Relaxed point defects in Lu3Ga5O12 (Ia-3d)

Each is one defect in a periodic cell, named by the atoms that it adds and removes. Nearby atoms may have rearranged, and its site needn't be the most stable one. Unless it was free, the lattice is the bulk crystal's, which may come from another functional.

Ti in place of one Ga atom (Ga19Lu12O48Ti, charge +1), loosely relaxed in r2SCAN:
80
Lattice="6.0858 6.0858 -6.0858 6.0858 6.0858 6.0858 6.0858 -6.0858 -6.0858" pbc="T T T"
O 11.833 0.672 -10.356
Ga 10.638 -0.014 -9.107
O 13.38 2.334 -8.813
O 9.455 1.214 -8.433
Ga 12.173 3.033 -7.608
O 8.424 3.37 -7.305
O 7.914 -0.322 -6.788
O 6.758 -4.268 -6.427
O 11.472 1.826 -6.409
O 12.871 4.252 -6.415
Ga 9.121 -1.52 -6.088
Ga 6.087 0 -6.088
Lu 9.13 1.518 -6.09
Ga 9.153 4.551 -6.102
Lu 15.179 4.553 -6.083
Ti 6.086 6.084 -6.086
O 6.78 1.832 -5.769
O 10.34 -0.328 -5.388
O 7.904 5.747 -5.417
O 14.004 6.405 -5.393
O 8.421 -2.726 -4.881
O 14.515 2.715 -4.876
O 9.827 3.369 -4.874
Lu 6.082 -3.006 -4.553
Ga 6.102 3.019 -4.552
Lu 12.17 3.045 -4.569
O 6.416 -0.698 -4.255
O 12.491 0.695 -4.255
O 11.851 5.386 -4.262
O 15.543 4.868 -3.752
O 9.447 7.293 -3.754
O 8.801 1.211 -3.745
O 4.873 2.345 -3.37
O 7.305 3.749 -3.371
O 13.384 8.429 -3.373
Lu 10.637 0.006 -3.08
Ga 10.653 6.086 -3.054
Ga 3.045 -3.043 -3.045
Lu 4.569 0.001 -3.046
Ga 7.607 0 -3.035
Ga 3.044 3.043 -3.045
Ga 9.13 3.043 -3.044
Lu 7.623 6.08 -3.008
Lu 13.691 6.085 -3.043
O 4.877 -2.343 -2.716
O 10.955 2.337 -2.718
O 13.386 3.74 -2.72
O 8.812 -1.206 -2.336
O 2.717 1.218 -2.339
O 9.458 4.875 -2.344
O 6.409 0.701 -1.828
O 5.769 5.392 -1.834
O 11.845 6.784 -1.835
Lu 6.089 3.042 -1.521
Ga 12.159 3.066 -1.537
Lu 12.18 9.095 -1.538
O 8.433 2.718 -1.215
O 3.744 3.371 -1.213
O 9.84 8.813 -1.208
O 4.255 -0.318 -0.696
O 10.356 0.34 -0.673
O 7.921 6.414 -0.7
O 11.479 4.253 -0.321
Ga 6.087 0 -0.002
Lu 3.079 1.534 -0.009
Ga 9.107 1.535 0.013
Lu 9.131 4.567 0.002
Ga 6.087 6.086 -0.001
Ga 9.14 7.607 -0.002
O 5.389 1.834 0.326
O 6.788 4.26 0.32
O 11.504 10.355 0.34
O 10.346 6.407 0.699
O 9.836 2.716 1.216
Ga 6.088 3.053 1.519
O 8.806 4.872 2.344
O 4.879 3.752 2.723
Ga 3.045 3.043 3.041
Ga 7.622 6.099 3.018
O 6.427 5.414 4.266

Ti in place of one Ga atom (Ga19Lu12O48Ti, charge -1), relaxed in r2SCAN:
80
Lattice="6.0858 6.0858 -6.0858 6.0858 6.0858 6.0858 6.0858 -6.0858 -6.0858" pbc="T T T"
O 11.832 0.683 -10.315
Ga 10.633 -0.018 -9.094
Ga 9.131 3.036 -9.122
O 13.387 2.326 -8.806
O 9.441 1.205 -8.408
Ga 12.18 3.03 -7.601
O 8.423 3.351 -7.298
O 7.916 -0.338 -6.783
O 6.773 -4.249 -6.419
O 11.472 1.819 -6.406
O 12.885 4.244 -6.404
Ga 9.128 -1.531 -6.074
Ga 6.09 -0.008 -6.079
Lu 9.129 1.508 -6.081
Ga 9.157 4.539 -6.092
Lu 15.207 4.556 -6.074
Ti 6.088 6.079 -6.081
Ga 12.174 6.078 -6.08
O 6.796 1.818 -5.76
O 10.343 -0.332 -5.369
O 7.934 5.736 -5.384
O 13.998 6.396 -5.372
O 8.422 -2.737 -4.868
O 14.516 2.713 -4.872
O 9.843 3.344 -4.87
Lu 6.08 -3.041 -4.552
Lu 12.174 3.035 -4.563
Ga 6.102 3.009 -4.54
O 12.495 0.699 -4.254
O 11.846 5.374 -4.251
O 6.412 -0.717 -4.245
O 8.807 1.2 -3.74
O 15.536 4.86 -3.745
O 9.448 7.289 -3.744
O 7.305 3.743 -3.351
O 13.38 8.42 -3.362
O 4.878 2.325 -3.347
Lu 4.574 -0.007 -3.034
Ga 7.611 -0.011 -3.032
Lu 10.653 -0.003 -3.047
Ga 3.045 3.036 -3.036
Ga 9.131 3.035 -3.036
Lu 7.611 6.075 -3.029
Ga 10.652 6.081 -3.039
Lu 13.69 6.079 -3.037
Ga 9.132 9.12 -3.036
O 4.882 -2.348 -2.71
O 10.956 2.328 -2.722
O 13.384 3.747 -2.725
O 8.817 -1.218 -2.327
O 2.728 1.213 -2.327
O 9.454 4.87 -2.333
O 6.417 0.698 -1.822
O 5.769 5.373 -1.82
O 11.851 6.787 -1.827
Lu 6.088 3.036 -1.508
Ga 12.159 3.063 -1.533
Lu 12.18 9.11 -1.516
O 8.419 2.726 -1.203
O 3.747 3.357 -1.2
O 9.841 8.806 -1.204
O 4.265 -0.327 -0.701
O 10.33 0.337 -0.687
O 7.921 6.403 -0.704
O 11.468 4.253 -0.311
Lu 3.056 1.51 0.003
Ga 9.105 1.533 0.021
Lu 9.132 4.562 0.006
Ga 6.089 6.079 0.006
Ga 9.136 7.6 0.003
O 5.378 1.826 0.331
O 6.791 4.253 0.334
O 11.489 10.321 0.346
O 10.348 6.406 0.711
O 9.839 2.722 1.226
Ga 6.083 3.04 1.528
O 8.822 4.868 2.336
O 4.876 3.745 2.734
Ga 7.631 6.091 3.022
O 6.431 5.39 4.241

Ti in place of one Ga atom (Ga19Lu12O48Ti, charge -3, atomic moments summing to 1.7 μB), loosely relaxed in r2SCAN:
80
Lattice="6.0858 6.0858 -6.0858 6.0858 6.0858 6.0858 6.0858 -6.0858 -6.0858" pbc="T T T"
O 11.836 0.802 -10.243
Ga 10.647 0.004 -9.102
O 13.397 2.349 -8.803
O 9.436 1.211 -8.406
Ga 12.178 3.053 -7.617
O 8.44 3.361 -7.293
O 7.919 -0.335 -6.794
O 6.913 -4.13 -6.415
O 11.472 1.832 -6.423
O 12.873 4.256 -6.401
Ga 9.145 -1.522 -6.083
Ga 6.087 0 -6.088
Lu 9.131 1.517 -6.082
Ga 9.164 4.558 -6.085
Lu 15.229 4.563 -6.097
O 6.82 1.818 -5.762
O 10.348 -0.311 -5.379
O 13.991 6.407 -5.356
O 8.042 5.772 -5.306
O 8.447 -2.703 -4.858
O 14.504 2.719 -4.873
O 9.855 3.345 -4.876
Lu 6.093 -3.068 -4.586
Ga 6.078 3.017 -4.564
Lu 12.176 3.042 -4.569
O 6.4 -0.705 -4.261
O 12.49 0.727 -4.262
O 11.838 5.383 -4.254
O 8.813 1.212 -3.751
O 15.536 4.879 -3.741
O 9.466 7.315 -3.738
O 7.293 3.736 -3.37
O 13.385 8.419 -3.36
O 4.876 2.318 -3.346
Ga 7.613 -0.007 -3.057
Lu 7.6 6.086 -3.08
Ga 3.044 -3.043 -3.045
Lu 4.57 -0.005 -3.045
Lu 10.659 0 -3.009
Ga 3.045 3.043 -3.045
Ga 9.131 3.044 -3.044
Ga 10.647 6.094 -3.032
Lu 13.69 6.09 -3.044
O 4.875 -2.333 -2.729
O 10.967 2.351 -2.72
O 13.384 3.767 -2.743
O 8.794 -1.228 -2.353
O 2.724 1.207 -2.349
O 9.447 4.874 -2.338
O 6.422 0.704 -1.835
O 5.77 5.358 -1.826
O 11.86 6.792 -1.828
Lu 6.084 3.045 -1.521
Ga 12.182 3.069 -1.525
Lu 12.167 9.155 -1.504
O 8.405 2.742 -1.213
O 3.756 3.366 -1.216
O 9.814 8.789 -1.233
O 10.218 0.315 -0.784
O 4.27 -0.321 -0.732
O 7.912 6.398 -0.711
O 11.441 4.268 -0.327
Ti 0.001 0 0.001
Ga 6.087 0 -0.002
Lu 3.031 1.522 0.007
Ga 9.095 1.529 -0.005
Lu 9.13 4.569 -0.007
Ga 6.087 6.086 -0.001
Ga 9.115 7.608 -0.009
O 5.387 1.83 0.312
O 6.788 4.254 0.334
O 11.347 10.216 0.326
O 10.34 6.422 0.704
O 9.82 2.724 1.204
Ga 6.082 3.033 1.528
O 8.823 4.874 2.317
O 4.863 3.738 2.713
Ga 3.044 3.043 3.04
Ga 7.613 6.082 3.014
O 6.423 5.287 4.157

Ti in place of one Ga atom (Ga19Lu12O48Ti, charge -2, atomic moments summing to 0.9 μB), loosely relaxed in r2SCAN:
80
Lattice="6.0858 6.0858 -6.0858 6.0858 6.0858 6.0858 6.0858 -6.0858 -6.0858" pbc="T T T"
O 11.836 0.829 -10.269
Ga 10.678 -0.06 -9.157
Ga 9.155 3.025 -9.114
O 13.368 2.337 -8.807
O 9.474 1.174 -8.432
Ga 12.144 3.007 -7.619
O 8.49 3.342 -7.292
O 7.919 -0.3 -6.753
O 6.834 -4.268 -6.395
O 11.469 1.814 -6.391
O 12.779 4.245 -6.41
Lu 15.079 4.536 -6.175
Ga 9.138 -1.516 -6.092
Ga 9.153 4.553 -6.066
Ga 12.142 6.091 -6.076
Ga 6.095 0.071 -6.043
Lu 9.11 1.526 -6.037
Ti 6.07 5.813 -5.921
O 6.778 1.925 -5.687
O 10.343 -0.338 -5.367
O 13.966 6.408 -5.378
O 8.041 5.811 -5.336
O 8.437 -2.71 -4.88
O 14.472 2.696 -4.893
O 9.857 3.366 -4.843
Lu 6.104 -3.066 -4.571
Ga 6.105 3.476 -4.596
Lu 12.169 3.031 -4.544
O 6.425 -0.669 -4.249
O 12.487 0.681 -4.228
O 11.841 5.395 -4.236
O 15.499 4.882 -3.785
O 9.464 7.286 -3.778
O 8.877 1.19 -3.708
O 4.926 2.44 -3.419
O 13.41 8.41 -3.383
O 7.451 3.671 -3.174
Lu 4.588 0.036 -3.066
Ga 3.091 3.053 -3.088
Lu 7.6 6.002 -3.053
Ga 9.107 9.086 -3.069
Lu 10.677 -0.057 -2.964
Ga 7.624 0.03 -3.048
Ga 9.2 3.019 -2.966
Ga 10.655 6.121 -3.016
Lu 13.707 6.086 -3.038
O 4.882 -2.323 -2.723
O 11.007 2.341 -2.68
O 13.406 3.741 -2.714
O 8.774 -1.239 -2.367
O 2.746 1.224 -2.382
O 9.52 4.892 -2.278
O 6.416 0.701 -1.828
O 5.753 5.363 -1.804
O 11.881 6.787 -1.812
Lu 6.107 3.027 -1.542
Ga 12.226 3.038 -1.479
Lu 12.167 9.084 -1.497
O 9.704 8.629 -1.33
O 3.742 3.387 -1.23
O 8.48 2.696 -1.129
O 4.251 -0.322 -0.722
O 10.301 0.313 -0.711
O 7.886 6.353 -0.668
O 11.504 4.269 -0.303
O 11.039 10.173 -0.053
Lu 3.033 1.535 -0.014
Lu 9.139 4.545 0.015
Ga 6.072 6.061 0.021
Ga 9.094 7.574 -0.005
Ga 9.15 1.491 0.061
O 5.381 1.827 0.327
O 6.784 4.234 0.346
O 10.333 6.411 0.712
O 9.847 2.716 1.244
Ga 6.087 3.025 1.534
O 8.828 4.871 2.348
O 4.865 3.719 2.721
Ga 7.625 6.074 3.049
O 6.473 5.309 4.242

Ti in place of one Ga atom (Ga19Lu12O48Ti, atomic moments summing to 0.9 μB), loosely relaxed in r2SCAN:
80
Lattice="6.0858 6.0858 -6.0858 6.0858 6.0858 6.0858 6.0858 -6.0858 -6.0858" pbc="T T T"
O 11.86 0.736 -10.27
Ga 10.649 0.002 -9.101
O 13.397 2.35 -8.797
O 9.439 1.209 -8.421
Ga 12.176 3.039 -7.611
O 8.432 3.372 -7.301
O 7.914 -0.339 -6.788
O 6.783 -4.223 -6.416
O 11.472 1.824 -6.422
O 12.871 4.251 -6.413
Ga 9.125 -1.533 -6.086
Lu 9.129 1.512 -6.088
Ga 9.156 4.556 -6.087
Lu 15.206 4.561 -6.095
O 6.796 1.82 -5.772
O 10.338 -0.331 -5.396
O 13.995 6.403 -5.38
O 7.968 5.742 -5.338
O 8.427 -2.728 -4.875
O 14.522 2.718 -4.875
O 9.838 3.353 -4.877
Ga 6.094 3.008 -4.562
Lu 12.174 3.037 -4.575
Lu 6.092 -3.031 -4.549
O 6.412 -0.696 -4.255
O 12.496 0.709 -4.27
O 11.84 5.381 -4.262
O 8.799 1.214 -3.748
O 15.552 4.873 -3.742
O 9.457 7.299 -3.739
O 4.876 2.334 -3.363
O 7.296 3.733 -3.372
O 13.388 8.424 -3.376
Lu 10.642 -0.011 -3.067
Ga 3.045 -3.047 -3.046
Lu 4.571 -0.001 -3.045
Ga 7.613 -0.004 -3.044
Ga 9.129 3.04 -3.046
Lu 7.615 6.09 -3.025
Ga 10.648 6.081 -3.048
Lu 13.689 6.08 -3.047
O 4.873 -2.346 -2.716
O 10.962 2.347 -2.719
O 13.385 3.744 -2.729
O 8.804 -1.221 -2.351
O 2.707 1.206 -2.348
O 9.46 4.865 -2.343
O 6.42 0.697 -1.83
O 5.763 5.37 -1.82
O 11.848 6.774 -1.837
Lu 6.086 3.042 -1.517
Ga 12.166 3.072 -1.531
Lu 12.169 9.109 -1.541
O 8.422 2.727 -1.213
O 3.739 3.361 -1.217
O 9.833 8.807 -1.216
O 10.292 0.337 -0.755
O 4.264 -0.324 -0.712
O 7.92 6.411 -0.695
O 11.464 4.259 -0.319
Ti 0.001 -0.003 -0.002
Ga 6.087 -0.005 -0.004
Lu 3.055 1.52 0.005
Ga 9.103 1.522 -0.004
Lu 9.13 4.569 -0.002
Ga 6.086 6.082 -0.002
Ga 12.173 6.082 -0.003
Ga 9.135 7.611 -0.006
O 5.389 1.826 0.321
O 6.787 4.254 0.332
O 11.476 10.302 0.325
O 10.347 6.417 0.697
O 9.827 2.707 1.208
Ga 6.083 3.038 1.519
O 8.82 4.869 2.33
O 4.864 3.728 2.707
Ga 3.045 3.039 3.04
Ga 7.611 6.077 3.01
Ga 9.13 9.125 3.04
O 6.399 5.343 4.179

Ti in place of one Ga atom (Ga19Lu12O48Ti, charge +1), loosely relaxed in HSE06:
80
Lattice="6.0858 6.0858 -6.0858 6.0858 6.0858 6.0858 6.0858 -6.0858 -6.0858" pbc="T T T"
O 11.833 0.655 -10.367
Ga 10.639 -0.014 -9.11
O 13.379 2.343 -8.812
O 9.456 1.211 -8.442
Ga 12.173 3.034 -7.608
O 8.428 3.371 -7.304
O 7.916 -0.321 -6.782
O 6.743 -4.28 -6.428
O 11.479 1.829 -6.41
O 12.865 4.251 -6.416
Ga 9.122 -1.519 -6.087
Ga 6.087 0 -6.088
Lu 9.131 1.519 -6.09
Ga 9.15 4.552 -6.102
Lu 15.178 4.551 -6.088
O 6.773 1.835 -5.769
O 10.338 -0.327 -5.394
O 7.893 5.745 -5.433
O 14.008 6.406 -5.402
O 8.431 -2.723 -4.882
O 14.524 2.715 -4.879
O 9.819 3.37 -4.877
Lu 6.09 -3.009 -4.554
Ga 6.102 3.023 -4.554
Lu 12.171 3.042 -4.569
O 6.414 -0.692 -4.252
O 12.492 0.686 -4.252
O 11.85 5.392 -4.26
O 8.802 1.209 -3.737
O 15.545 4.87 -3.746
O 9.449 7.29 -3.744
O 4.877 2.355 -3.371
O 7.302 3.744 -3.372
O 13.38 8.436 -3.372
Lu 10.639 0 -3.081
Ga 10.654 6.086 -3.053
Ga 3.045 -3.043 -3.045
Lu 4.566 0.004 -3.044
Ga 7.607 0 -3.037
Ga 9.13 3.043 -3.045
Lu 7.621 6.087 -3.008
Lu 13.692 6.082 -3.046
O 4.879 -2.349 -2.718
O 10.957 2.342 -2.716
O 13.383 3.731 -2.718
O 9.458 4.878 -2.352
O 8.811 -1.205 -2.344
O 2.715 1.216 -2.343
O 6.41 0.693 -1.831
O 5.768 5.4 -1.837
O 11.846 6.778 -1.838
Lu 6.09 3.044 -1.519
Ga 12.159 3.063 -1.534
Lu 12.171 9.093 -1.535
O 8.441 2.717 -1.212
O 3.736 3.372 -1.211
O 9.83 8.81 -1.206
O 4.252 -0.32 -0.688
O 10.367 0.339 -0.657
O 7.922 6.414 -0.695
O 11.487 4.251 -0.32
Ti 0.002 0 -0.001
Ga 6.087 0.001 -0.002
Lu 3.079 1.535 0
Ga 9.11 1.534 0.012
Lu 9.129 4.569 0
Ga 6.087 6.086 -0.001
Ga 9.139 7.605 -0.002
O 5.394 1.836 0.325
O 6.781 4.258 0.322
O 11.518 10.367 0.339
O 10.344 6.408 0.692
O 9.831 2.716 1.213
Ga 6.086 3.052 1.518
O 8.803 4.875 2.353
O 4.883 3.743 2.723
Ga 3.045 3.043 3.041
Ga 7.62 6.1 3.021
Ga 9.13 9.129 3.041
O 6.427 5.429 4.278

Ti in place of one Ga atom (Ga19Lu12O48Ti, atomic moments summing to 0.9 μB), relaxed in HSE06:
80
Lattice="6.0858 6.0858 -6.0858 6.0858 6.0858 6.0858 6.0858 -6.0858 -6.0858" pbc="T T T"
O 11.856 0.722 -10.274
Ga 10.648 0.004 -9.102
O 13.396 2.36 -8.796
O 9.44 1.209 -8.427
Ga 12.176 3.039 -7.61
O 8.442 3.375 -7.297
O 7.915 -0.337 -6.779
O 6.771 -4.244 -6.424
O 11.48 1.826 -6.424
O 12.864 4.25 -6.413
Ga 9.126 -1.53 -6.088
Lu 9.127 1.515 -6.089
Ga 9.155 4.557 -6.084
Lu 15.201 4.564 -6.097
O 6.782 1.826 -5.77
O 10.336 -0.331 -5.4
O 13.995 6.407 -5.387
O 7.973 5.749 -5.349
O 8.433 -2.729 -4.882
O 14.53 2.719 -4.878
O 9.832 3.353 -4.879
Lu 6.088 -3.041 -4.553
Ga 6.092 3.015 -4.56
Lu 12.172 3.034 -4.571
O 6.411 -0.693 -4.254
O 12.499 0.7 -4.269
O 11.84 5.39 -4.26
O 8.799 1.211 -3.739
O 15.552 4.877 -3.734
O 9.462 7.3 -3.728
O 4.876 2.341 -3.365
O 7.295 3.725 -3.372
O 13.383 8.437 -3.372
Lu 10.645 -0.011 -3.055
Lu 4.569 -0.003 -3.044
Ga 7.609 -0.003 -3.045
Ga 9.13 3.039 -3.046
Lu 7.614 6.09 -3.036
Ga 10.65 6.082 -3.046
Lu 13.691 6.081 -3.048
O 4.877 -2.358 -2.719
O 10.964 2.353 -2.719
O 13.384 3.737 -2.726
O 8.798 -1.222 -2.364
O 2.708 1.201 -2.357
O 9.461 4.868 -2.353
O 6.42 0.688 -1.832
O 5.761 5.379 -1.822
O 11.849 6.771 -1.837
Lu 6.088 3.045 -1.52
Ga 12.168 3.064 -1.531
Lu 12.172 9.12 -1.538
O 8.427 2.726 -1.212
O 3.73 3.36 -1.214
O 9.827 8.808 -1.209
O 4.264 -0.329 -0.705
O 10.287 0.33 -0.743
O 7.924 6.41 -0.691
O 11.478 4.253 -0.321
Ga 6.087 -0.004 -0.003
Lu 3.059 1.515 0.006
Ga 9.105 1.522 -0.008
Lu 9.133 4.565 -0.002
Ga 6.087 6.082 -0.003
Ga 12.173 6.082 -0.003
Ga 9.134 7.609 -0.004
O 5.396 1.829 0.322
O 6.78 4.253 0.333
O 11.488 10.323 0.333
O 10.345 6.416 0.688
O 9.818 2.704 1.205
Ga 6.084 3.039 1.519
O 8.82 4.87 2.336
O 4.864 3.719 2.705
Ga 3.044 3.039 3.04
Ga 9.13 3.039 3.04
Ga 7.612 6.074 3.01
Ga 9.13 9.125 3.04
O 6.403 5.356 4.182
Ti 6.087 6.082 6.083

Ti in place of one Ga atom (Ga19Lu12O48Ti, charge -3, atomic moments summing to 1.7 μB), loosely relaxed in HSE06:
80
Lattice="6.0858 6.0858 -6.0858 6.0858 6.0858 6.0858 6.0858 -6.0858 -6.0858" pbc="T T T"
O 11.853 0.808 -10.219
Ga 10.653 0.008 -9.101
O 13.401 2.367 -8.794
O 9.437 1.209 -8.413
Ga 12.177 3.055 -7.615
O 8.442 3.373 -7.29
O 7.92 -0.341 -6.787
O 6.892 -4.126 -6.406
O 11.478 1.834 -6.429
O 12.863 4.255 -6.403
Ga 9.141 -1.527 -6.083
Ga 6.087 0 -6.087
Lu 9.126 1.519 -6.086
Ga 9.161 4.564 -6.08
Lu 15.228 4.565 -6.098
O 6.812 1.82 -5.763
O 10.343 -0.316 -5.396
O 13.993 6.409 -5.363
O 8.043 5.766 -5.284
O 8.454 -2.706 -4.859
O 14.515 2.721 -4.875
O 9.846 3.348 -4.88
Lu 6.099 -3.053 -4.569
Ga 6.078 3.012 -4.566
Lu 12.174 3.04 -4.569
O 6.404 -0.691 -4.258
O 12.495 0.724 -4.266
O 11.831 5.39 -4.253
O 8.81 1.213 -3.746
O 15.547 4.883 -3.733
O 9.466 7.315 -3.724
O 7.289 3.73 -3.375
O 13.386 8.427 -3.366
O 4.879 2.327 -3.349
Ga 7.616 -0.005 -3.056
Lu 7.604 6.095 -3.057
Ga 3.044 -3.043 -3.045
Lu 4.571 -0.001 -3.041
Lu 10.656 -0.009 -3.033
Ga 3.044 3.043 -3.045
Ga 9.13 3.043 -3.045
Ga 10.644 6.091 -3.033
Lu 13.689 6.087 -3.048
O 4.874 -2.34 -2.723
O 10.97 2.357 -2.714
O 13.381 3.759 -2.74
O 8.794 -1.228 -2.365
O 2.713 1.203 -2.356
O 9.45 4.874 -2.343
O 6.43 0.696 -1.835
O 5.765 5.362 -1.823
O 11.856 6.777 -1.831
Lu 6.086 3.046 -1.52
Ga 12.182 3.074 -1.523
Lu 12.162 9.139 -1.52
O 8.414 2.738 -1.21
O 3.746 3.365 -1.214
O 9.806 8.792 -1.231
O 10.217 0.321 -0.806
O 4.267 -0.323 -0.726
O 7.917 6.402 -0.694
O 11.448 4.266 -0.326
Ti 0.001 0 -0.001
Ga 6.087 0 -0.002
Lu 3.033 1.522 0.009
Ga 9.099 1.522 -0.009
Lu 9.133 4.567 -0.003
Ga 6.087 6.086 -0.002
Ga 9.12 7.613 -0.007
O 5.397 1.831 0.314
O 6.782 4.252 0.34
O 11.367 10.212 0.317
O 10.34 6.427 0.697
O 9.819 2.713 1.201
Ga 6.083 3.032 1.526
O 8.823 4.878 2.324
O 4.86 3.72 2.705
Ga 3.044 3.043 3.041
Ga 7.607 6.078 3.012
O 6.407 5.28 4.131

Ti in place of one Ga atom (Ga19Lu12O48Ti, charge -2, atomic moments summing to 0.9 μB), relaxed in HSE06:
80
Lattice="6.0858 6.0858 -6.0858 6.0858 6.0858 6.0858 6.0858 -6.0858 -6.0858" pbc="T T T"
O 11.829 0.82 -10.27
Ga 10.676 -0.049 -9.146
Ga 9.156 3.029 -9.11
O 13.361 2.341 -8.809
O 9.469 1.177 -8.431
Ga 12.148 3.009 -7.616
O 8.5 3.348 -7.287
O 7.917 -0.3 -6.741
O 6.83 -4.249 -6.396
O 11.48 1.814 -6.394
O 12.783 4.243 -6.41
Lu 15.093 4.535 -6.182
Ga 9.134 -1.516 -6.087
Ga 9.169 4.554 -6.071
Ga 12.147 6.09 -6.074
Ga 6.094 0.08 -6.04
Lu 9.104 1.53 -6.033
Ti 6.06 5.832 -5.925
O 6.772 1.938 -5.694
O 10.341 -0.338 -5.378
O 8.036 5.798 -5.367
O 13.972 6.403 -5.382
O 8.444 -2.71 -4.877
O 14.485 2.699 -4.895
O 9.858 3.366 -4.848
Lu 6.1 -3.068 -4.569
Ga 6.093 3.49 -4.578
Lu 12.173 3.028 -4.545
O 6.425 -0.654 -4.249
O 12.488 0.674 -4.225
O 11.839 5.404 -4.235
O 15.507 4.89 -3.768
O 9.454 7.272 -3.776
O 8.882 1.182 -3.699
O 4.918 2.444 -3.405
O 13.409 8.42 -3.385
O 7.46 3.643 -3.161
Lu 4.589 0.036 -3.065
Ga 3.092 3.058 -3.085
Lu 7.588 5.972 -3.071
Ga 9.103 9.076 -3.067
Lu 10.679 -0.064 -2.961
Ga 7.626 0.029 -3.049
Ga 9.204 3.013 -2.961
Ga 10.652 6.117 -3.018
Lu 13.707 6.085 -3.038
O 4.884 -2.332 -2.718
O 11.011 2.352 -2.68
O 13.403 3.74 -2.717
O 8.773 -1.241 -2.374
O 2.744 1.222 -2.393
O 9.521 4.893 -2.286
O 6.423 0.693 -1.829
O 5.75 5.366 -1.806
O 11.876 6.781 -1.816
Lu 6.107 3.025 -1.54
Ga 12.226 3.049 -1.481
Lu 12.161 9.078 -1.505
O 9.688 8.622 -1.331
O 3.726 3.386 -1.221
O 8.495 2.696 -1.118
O 4.26 -0.319 -0.718
O 10.293 0.319 -0.709
O 7.886 6.348 -0.659
O 11.509 4.271 -0.301
O 11.055 10.191 -0.081
Lu 3.024 1.532 -0.017
Lu 9.144 4.545 0.015
Ga 6.073 6.058 0.02
Ga 9.09 7.572 -0.005
Ga 9.15 1.492 0.067
O 5.389 1.825 0.329
O 6.775 4.232 0.347
O 10.333 6.417 0.704
O 9.839 2.712 1.249
Ga 6.087 3.024 1.531
O 8.832 4.874 2.353
O 4.863 3.704 2.716
Ga 7.627 6.071 3.048
O 6.477 5.316 4.239
